Relaxed structures: Fm-3m Ir2P(100) on Pnnm In4Se3(100)

4 cells of Ir2P(100) on 1 of In4Se3(100), with [011] along [001]; the film is strained by +4.5% and −1.3% in the plane and −0.3% along its normal. The learned potential PET-MAD placed the film on the substrate, for up to three pairs of terminations. DFT then relaxed up to 6 Å on each side of the interface, with the rest of the substrate held and the rest of the film rigid, and the same atoms of each slab alone.

The interface (32 In, 40 Ir, 20 P and 24 Se atoms), relaxed in r2SCAN+rVV10:
116
Lattice="4.0851 0 0 0 15.4445 0 0 0 51.2" pbc="T T F"
In 4.083 2.963 6.742
In 0.004 6.456 8.055
In 4.072 0.345 8.439
Se 2.039 4.082 8.542
Se 2.059 9.951 8.595
Se 2.018 13.797 8.726
In 0.016 11.685 9.142
Se 0.003 6.847 10.945
In 2.037 3.255 11.031
In 2.045 8.531 10.954
Se 4.079 1.472 11.084
Se 4.083 12.156 11.704
In 2.038 14.531 11.727
In 2.043 10.613 12.757
In 2.043 4.832 13.39
In 2.043 1.142 14.378
Se 0 3.529 14.795
In 2.043 7.186 14.852
Se 0 13.946 14.94
Se 0 8.857 15.002
In 2.043 12.189 15.063
Se 2.043 1.134 17.331
In 0 4.466 17.27
Se 2.043 6.223 17.393
Se 2.043 11.251 17.538
In 0 14.908 17.481
In 0 8.864 17.955
In 0 12.554 18.943
In 0 2.89 19.576
In 0 6.58 20.564
In 0 0.536 21.038
Se 2.043 4.193 20.981
Se 2.043 9.221 21.126
In 0 10.978 21.249
Se 2.043 14.31 21.188
In 2.043 3.256 23.456
Se 0 6.588 23.517
Se 0 1.499 23.579
In 2.043 8.259 23.666
Se 0 11.915 23.724
In 2.043 14.302 24.141
In 2.043 10.613 25.129
In 2.043 4.832 25.762
In 2.079 1.341 26.54
In 2.043 12.742 27.002
Se 0.035 3.521 27.24
Se 0.019 14.48 27.386
In 1.863 6.936 27.557
Se 3.905 8.603 27.748
Se 1.627 11.29 29.091
Se 2.357 1.673 29.979
In 0.234 3.825 29.97
Se 2.496 5.782 30.077
In 0.112 15.183 30.06
In 3.654 8.58 30.443
In 3.617 12.201 30.556
Ir 1.56 0.752 32.191
Ir 1.535 4.66 32.178
Ir 1.551 8.5 32.229
Ir 3.505 2.615 32.272
Ir 3.518 6.528 32.319
Ir 3.569 10.315 32.437
Ir 1.55 12.31 32.383
Ir 3.559 14.186 32.369
P 1.416 2.735 33.534
P 1.442 6.606 33.576
P 1.502 10.397 33.636
P 1.487 14.316 33.607
Ir 1.436 0.819 34.962
Ir 3.482 2.752 34.969
Ir 1.441 4.661 34.956
Ir 3.491 6.59 34.99
Ir 1.441 8.52 35.032
Ir 3.477 14.353 35.031
Ir 3.484 10.475 35.074
Ir 1.436 12.403 35.055
P 3.482 0.842 36.364
P 3.48 4.675 36.358
P 3.483 8.525 36.383
P 3.482 12.419 36.392
Ir 1.437 0.823 37.746
Ir 1.437 4.684 37.746
Ir 1.437 8.546 37.746
Ir 1.437 12.407 37.746
Ir 3.48 2.754 37.762
Ir 3.48 6.615 37.762
Ir 3.48 10.476 37.762
Ir 3.48 14.337 37.762
P 1.437 2.754 39.133
P 1.437 6.615 39.133
P 1.437 10.476 39.133
P 1.437 14.337 39.133
Ir 1.439 0.822 40.502
Ir 3.482 2.753 40.493
Ir 1.439 4.683 40.502
Ir 3.482 6.614 40.493
Ir 1.439 8.544 40.502
Ir 3.482 10.475 40.493
Ir 1.439 12.406 40.502
Ir 3.482 14.336 40.493
P 3.483 0.823 41.868
P 3.483 4.684 41.868
P 3.483 8.545 41.868
P 3.483 12.406 41.868
Ir 1.443 0.821 43.235
Ir 1.443 4.682 43.235
Ir 1.443 8.543 43.235
Ir 1.443 12.405 43.235
Ir 3.485 2.752 43.27
Ir 3.485 6.613 43.27
Ir 3.485 10.474 43.27
Ir 3.485 14.335 43.27
P 1.44 2.752 44.469
P 1.44 6.613 44.469
P 1.44 10.474 44.469
P 1.44 14.335 44.469

The slab of Pnnm In4Se3(100) alone (32 In and 24 Se atoms), relaxed in r2SCAN+rVV10:
56
Lattice="4.0851 0 0 0 15.4445 0 0 0 38.4" pbc="T T F"
In 4.083 2.963 6.686
In 0.004 6.456 7.999
In 4.072 0.345 8.383
Se 2.039 4.082 8.486
Se 2.059 9.951 8.539
Se 2.018 13.797 8.67
In 0.016 11.685 9.086
Se 0.003 6.847 10.888
In 2.045 8.531 10.898
Se 4.079 1.472 11.027
In 2.037 3.255 10.975
Se 4.083 12.156 11.648
In 2.038 14.531 11.67
In 2.043 10.613 12.701
In 2.043 4.832 13.333
In 2.043 1.142 14.322
Se 0 3.529 14.738
In 2.043 7.186 14.796
Se 0 8.857 14.945
Se 0 13.946 14.884
In 2.043 12.189 15.007
In 0 4.466 17.213
Se 2.043 1.134 17.275
Se 2.043 6.223 17.337
In 0 14.908 17.424
Se 2.043 11.251 17.482
In 0 8.864 17.899
In 0 12.554 18.887
In 0 2.89 19.519
In 0 6.58 20.508
Se 2.043 4.193 20.924
In 0 0.536 20.982
Se 2.043 9.221 21.07
Se 2.043 14.31 21.132
In 0 10.978 21.193
In 2.043 3.256 23.399
Se 0 1.499 23.523
Se 0 6.588 23.461
In 2.043 8.259 23.61
Se 0 11.915 23.668
In 2.043 14.302 24.085
In 2.043 10.613 25.073
In 2.043 4.832 25.706
In 2.014 0.959 26.693
Se 4.08 3.3 26.79
In 2.043 12.208 27.421
Se 0 13.97 27.403
In 2.08 6.875 27.562
Se 0.035 8.542 27.642
In 0.069 3.746 29.346
Se 1.941 1.659 29.775
Se 2.117 5.446 29.904
Se 2.038 11.329 29.911
In 4.025 15.116 30.049
In 4.084 9.067 30.474
In 4.069 12.465 31.654

The strained slab of Fm-3m Ir2P(100) alone (40 Ir and 20 P atoms), relaxed in r2SCAN+rVV10:
60
Lattice="4.0851 0 0 0 15.4445 0 0 0 25.6" pbc="T T F"
Ir 1.502 0.853 6.714
Ir 1.502 4.715 6.714
Ir 1.501 8.574 6.714
Ir 1.501 12.437 6.714
Ir 3.546 2.782 6.777
Ir 3.545 6.646 6.778
Ir 3.546 10.507 6.777
Ir 3.545 14.365 6.778
P 1.495 2.784 7.99
P 1.497 6.644 7.99
P 1.496 10.505 7.99
P 1.497 14.367 7.99
Ir 1.475 0.853 9.419
Ir 3.521 2.783 9.417
Ir 1.475 4.714 9.419
Ir 3.52 6.645 9.418
Ir 1.475 8.575 9.419
Ir 3.522 10.506 9.417
Ir 1.476 12.437 9.419
Ir 3.52 14.367 9.418
P 3.513 0.853 10.779
P 3.513 4.714 10.779
P 3.513 8.575 10.779
P 3.513 12.436 10.779
Ir 1.464 0.853 12.143
Ir 1.464 4.714 12.143
Ir 1.464 8.575 12.143
Ir 1.464 12.436 12.143
Ir 3.507 2.783 12.159
Ir 3.507 6.645 12.159
Ir 3.507 10.506 12.159
Ir 3.507 14.367 12.159
P 1.464 2.783 13.53
P 1.464 6.645 13.53
P 1.464 10.506 13.53
P 1.464 14.367 13.53
Ir 1.466 0.852 14.899
Ir 3.509 2.783 14.89
Ir 1.466 4.713 14.899
Ir 3.509 6.644 14.89
Ir 1.466 8.574 14.899
Ir 3.509 10.505 14.89
Ir 1.466 12.435 14.899
Ir 3.509 14.366 14.89
P 3.51 0.853 16.265
P 3.51 4.714 16.265
P 3.51 8.575 16.265
P 3.51 12.436 16.265
Ir 1.47 0.851 17.632
Ir 1.47 4.712 17.632
Ir 1.47 8.573 17.632
Ir 1.47 12.434 17.632
Ir 3.512 2.781 17.667
Ir 3.512 6.643 17.667
Ir 3.512 10.504 17.667
Ir 3.512 14.365 17.667
P 1.466 2.781 18.866
P 1.466 6.643 18.866
P 1.466 10.504 18.866
P 1.466 14.365 18.866

The interface (32 In, 40 Ir, 20 P and 24 Se atoms), relaxed in r2SCAN+rVV10:
116
Lattice="4.0851 0 0 0 15.4445 0 0 0 50.4" pbc="T T F"
Se 0.017 1.39 6.638
Se 3.998 6.529 7.077
Se 4.065 11.855 7.131
In 2.03 2.575 7.725
In 1.953 8.13 7.724
In 2.807 14.406 7.921
In 2.02 10.866 8.47
In 2.531 5.054 8.973
In 2.159 1.52 10.53
Se 0.1 3.612 10.782
In 2.009 7.137 10.834
Se 0.01 13.979 10.891
Se 4.075 8.81 10.999
In 2.043 12.162 10.969
In 0 4.466 13.22
Se 2.043 1.134 13.281
Se 2.043 6.223 13.343
In 0 14.908 13.431
Se 2.043 11.251 13.488
In 0 8.864 13.905
In 0 12.554 14.893
In 0 2.89 15.526
In 0 6.58 16.514
Se 2.043 4.193 16.931
In 0 0.536 16.989
Se 2.043 9.221 17.076
Se 2.043 14.31 17.138
In 0 10.978 17.199
In 2.043 3.256 19.406
Se 0 1.499 19.529
Se 0 6.588 19.467
In 2.043 8.259 19.617
Se 0 11.915 19.674
In 2.043 14.302 20.091
In 2.043 10.613 21.079
In 2.043 4.832 21.712
In 2.043 1.142 22.7
Se 0 3.529 23.117
In 2.043 7.186 23.175
Se 0 8.857 23.324
Se 0 13.946 23.262
In 2.043 12.189 23.386
In 4.069 4.501 25.554
Se 2.058 1.088 25.685
Se 2.028 6.265 25.728
Se 2.058 11.161 25.824
In 0.019 14.848 25.844
In 0.077 8.773 26.294
In 0.028 12.409 27.193
In 3.986 2.924 27.821
Se 1.917 4.283 29.146
In 0.16 6.604 29.414
In 4.069 0.743 29.52
Se 2.477 8.639 29.465
Se 2.349 14.237 29.487
In 3.838 11.472 29.807
Ir 1.557 0.006 31.549
Ir 1.534 3.808 31.529
Ir 1.569 7.59 31.538
Ir 3.523 9.486 31.593
Ir 3.496 13.508 31.641
Ir 3.528 2.09 31.737
Ir 1.62 11.503 31.682
Ir 3.523 5.604 31.769
P 1.433 1.883 32.947
P 1.432 5.696 32.948
P 1.403 9.543 32.925
P 1.391 13.473 32.93
Ir 1.37 3.784 34.336
Ir 1.365 7.625 34.316
Ir 3.41 9.575 34.305
Ir 3.412 13.44 34.325
Ir 1.371 15.386 34.318
Ir 3.421 1.843 34.366
Ir 3.413 5.722 34.39
Ir 1.35 11.51 34.373
P 3.402 3.781 35.721
P 3.398 7.663 35.708
P 3.39 11.505 35.694
P 3.4 15.351 35.71
Ir 3.39 1.851 37.094
Ir 1.347 3.782 37.078
Ir 3.39 5.713 37.094
Ir 1.347 7.643 37.078
Ir 3.39 9.574 37.094
Ir 1.347 11.504 37.078
Ir 3.39 13.435 37.094
Ir 1.347 15.365 37.078
P 1.347 1.851 38.465
P 1.347 5.712 38.465
P 1.347 9.574 38.465
P 1.347 13.435 38.465
Ir 3.393 1.851 39.825
Ir 1.35 3.781 39.834
Ir 3.393 5.712 39.825
Ir 1.35 7.642 39.834
Ir 3.393 9.573 39.825
Ir 1.35 11.503 39.834
Ir 3.393 13.434 39.825
Ir 1.35 15.364 39.834
P 3.393 3.782 41.2
P 3.393 7.643 41.2
P 3.393 11.504 41.2
P 3.393 15.365 41.2
Ir 3.396 1.849 42.602
Ir 1.353 3.78 42.567
Ir 3.396 5.711 42.602
Ir 1.353 7.641 42.567
Ir 3.396 9.572 42.602
Ir 1.353 11.502 42.567
Ir 3.396 13.433 42.602
Ir 1.353 15.363 42.567
P 1.35 1.849 43.801
P 1.35 5.71 43.801
P 1.35 9.572 43.801
P 1.35 13.433 43.801

The slab of Pnnm In4Se3(100) alone (32 In and 24 Se atoms), relaxed in r2SCAN+rVV10:
56
Lattice="4.0851 0 0 0 15.4445 0 0 0 38.4" pbc="T T F"
Se 0.017 1.39 7.536
Se 3.998 6.529 7.975
Se 4.065 11.855 8.029
In 2.03 2.575 8.623
In 1.953 8.13 8.621
In 2.807 14.406 8.818
In 2.02 10.866 9.368
In 2.531 5.054 9.87
In 2.159 1.52 11.428
Se 0.1 3.612 11.679
In 2.009 7.137 11.731
Se 0.01 13.979 11.788
Se 4.075 8.81 11.896
In 2.043 12.162 11.866
In 0 4.466 14.117
Se 2.043 1.134 14.179
Se 2.043 6.223 14.24
In 0 14.908 14.328
Se 2.043 11.251 14.386
In 0 8.864 14.803
In 0 12.554 15.791
In 0 2.89 16.423
In 0 6.58 17.412
Se 2.043 4.193 17.828
In 0 0.536 17.886
Se 2.043 9.221 17.974
Se 2.043 14.31 18.035
In 0 10.978 18.097
In 2.043 3.256 20.303
Se 0 1.499 20.427
Se 0 6.588 20.365
In 2.043 8.259 20.514
Se 0 11.915 20.572
In 2.043 14.302 20.989
In 2.043 10.613 21.977
In 2.043 4.832 22.609
In 2.043 1.142 23.598
Se 0 3.529 24.014
In 2.043 7.186 24.072
Se 0 8.857 24.221
Se 0 13.946 24.16
In 2.043 12.189 24.283
Se 2.045 1.095 26.507
In 0.003 4.416 26.544
Se 2.054 6.245 26.593
Se 2.126 11.334 26.716
In 4.073 14.864 26.657
In 0.096 9.248 26.98
In 0.466 12.769 28.517
In 4.05 3.176 29.078
In 0.803 6.68 29.533
In 3.974 0.414 29.76
In 0.028 10.284 29.816
Se 2.014 4.156 30.436
Se 1.942 14.257 30.446
Se 2.087 9.093 30.898

The interface (32 In, 40 Ir, 20 P and 24 Se atoms), relaxed in r2SCAN+rVV10:
116
Lattice="4.0851 0 0 0 15.4445 0 0 0 51.2" pbc="T T F"
In 0.001 13.409 6.755
In 4.079 6.59 8.328
Se 2.028 3.209 8.55
Se 2.044 14.851 8.565
Se 2.03 9.062 8.749
In 4.074 11.01 8.736
In 4.078 1.325 8.854
In 2.036 3.204 11.19
Se 4.08 6.543 11.253
In 2.035 8.256 11.316
Se 4.084 11.859 11.387
Se 4.079 1.42 11.506
In 2.048 14.245 11.598
In 2.043 10.613 12.788
In 2.043 4.832 13.421
In 2.043 1.142 14.409
Se 0 3.529 14.826
In 2.043 7.186 14.883
Se 0 8.857 15.033
Se 0 13.946 14.971
In 2.043 12.189 15.094
In 0 4.466 17.301
Se 2.043 1.134 17.362
Se 2.043 6.223 17.424
In 0 14.908 17.511
Se 2.043 11.251 17.569
In 0 8.864 17.986
In 0 12.554 18.974
In 0 2.89 19.607
In 0 6.58 20.595
Se 2.043 4.193 21.012
In 0 0.536 21.07
Se 2.043 9.221 21.157
Se 2.043 14.31 21.219
In 0 10.978 21.28
In 2.043 3.256 23.487
Se 0 6.588 23.548
Se 0 1.499 23.61
In 2.043 8.259 23.698
Se 0 11.915 23.755
In 2.043 14.302 24.172
In 2.043 10.613 25.16
In 2.043 4.832 25.793
In 1.989 7.355 27.075
Se 4.043 9.086 27.309
In 1.974 12.252 27.337
In 2.055 1.564 27.483
Se 0.057 4.002 27.467
Se 4.04 13.929 27.464
In 3.985 5.229 29.988
Se 2.058 7.189 29.958
In 3.974 9.329 30.012
Se 2.076 11.241 29.953
In 3.743 13.547 30.13
Se 1.871 15.339 30.169
In 3.029 2.501 30.421
Ir 0.997 2.554 32.24
Ir 1.114 6.354 32.168
Ir 1.095 10.234 32.212
Ir 3.011 0.565 32.333
Ir 3.067 8.187 32.267
Ir 3.034 12.075 32.273
Ir 1.052 14.129 32.255
Ir 3.042 4.435 32.351
P 0.96 8.334 33.547
P 0.944 0.646 33.594
P 0.976 4.466 33.584
P 0.938 12.211 33.574
Ir 0.95 6.41 34.935
Ir 3.002 0.63 34.989
Ir 0.952 2.564 34.999
Ir 2.993 4.498 35.004
Ir 2.994 8.35 34.951
Ir 0.953 10.27 34.956
Ir 3.001 12.205 34.954
Ir 0.958 14.139 34.977
P 2.988 2.559 36.349
P 2.987 6.436 36.336
P 2.99 10.284 36.332
P 2.991 14.141 36.34
Ir 2.982 0.634 37.723
Ir 0.939 2.564 37.708
Ir 2.982 4.495 37.723
Ir 0.939 6.426 37.708
Ir 2.982 8.356 37.723
Ir 0.939 10.287 37.708
Ir 2.982 12.217 37.723
Ir 0.939 14.148 37.708
P 0.939 0.634 39.094
P 0.939 4.495 39.094
P 0.939 8.356 39.094
P 0.939 12.217 39.094
Ir 2.984 0.633 40.455
Ir 0.942 2.563 40.463
Ir 2.984 4.494 40.455
Ir 0.942 6.425 40.463
Ir 2.984 8.355 40.455
Ir 0.942 10.286 40.463
Ir 2.984 12.216 40.455
Ir 0.942 14.147 40.463
P 2.985 2.564 41.83
P 2.985 6.425 41.83
P 2.985 10.286 41.83
P 2.985 14.147 41.83
Ir 2.987 0.632 43.231
Ir 0.945 2.562 43.196
Ir 2.987 4.493 43.231
Ir 0.945 6.423 43.196
Ir 2.987 8.354 43.231
Ir 0.945 10.285 43.196
Ir 2.987 12.215 43.231
Ir 0.945 14.146 43.196
P 0.942 0.632 44.431
P 0.942 4.493 44.431
P 0.942 8.354 44.431
P 0.942 12.215 44.431

The slab of Pnnm In4Se3(100) alone (32 In and 24 Se atoms), relaxed in r2SCAN+rVV10:
56
Lattice="4.0851 0 0 0 15.4445 0 0 0 38.4" pbc="T T F"
In 0.001 13.409 7.262
In 4.079 6.59 8.835
Se 2.028 3.209 9.058
Se 2.044 14.851 9.072
In 4.074 11.01 9.243
Se 2.03 9.062 9.256
In 4.078 1.325 9.361
In 2.036 3.204 11.697
Se 4.08 6.543 11.76
In 2.035 8.256 11.823
Se 4.084 11.859 11.894
Se 4.079 1.42 12.013
In 2.048 14.245 12.105
In 2.043 10.613 13.296
In 2.043 4.832 13.928
In 2.043 1.142 14.916
Se 0 3.529 15.333
In 2.043 7.186 15.391
Se 0 8.857 15.54
Se 0 13.946 15.478
In 2.043 12.189 15.601
In 0 4.466 17.808
Se 2.043 1.134 17.869
Se 2.043 6.223 17.931
In 0 14.908 18.019
Se 2.043 11.251 18.076
In 0 8.864 18.493
In 0 12.554 19.482
In 0 2.89 20.114
In 0 6.58 21.102
Se 2.043 4.193 21.519
In 0 0.536 21.577
Se 2.043 9.221 21.664
Se 2.043 14.31 21.726
In 0 10.978 21.788
In 2.043 3.256 23.994
Se 0 1.499 24.117
Se 0 6.588 24.055
In 2.043 8.259 24.205
Se 0 11.915 24.263
In 2.043 14.302 24.679
In 2.043 10.613 25.668
In 2.043 4.832 26.3
In 2.033 0.717 27.422
Se 4.084 3.564 27.673
In 2.038 7.252 27.7
Se 4.08 8.906 27.863
In 2.034 12.19 27.95
Se 4.077 13.929 28.152
In 4.082 4.809 30.026
Se 2.039 6.406 30.346
Se 2.035 11.326 30.407
Se 2.033 0.616 30.633
In 4.075 2.188 30.806
In 4.079 9.255 30.816
In 4.077 13.383 31.183
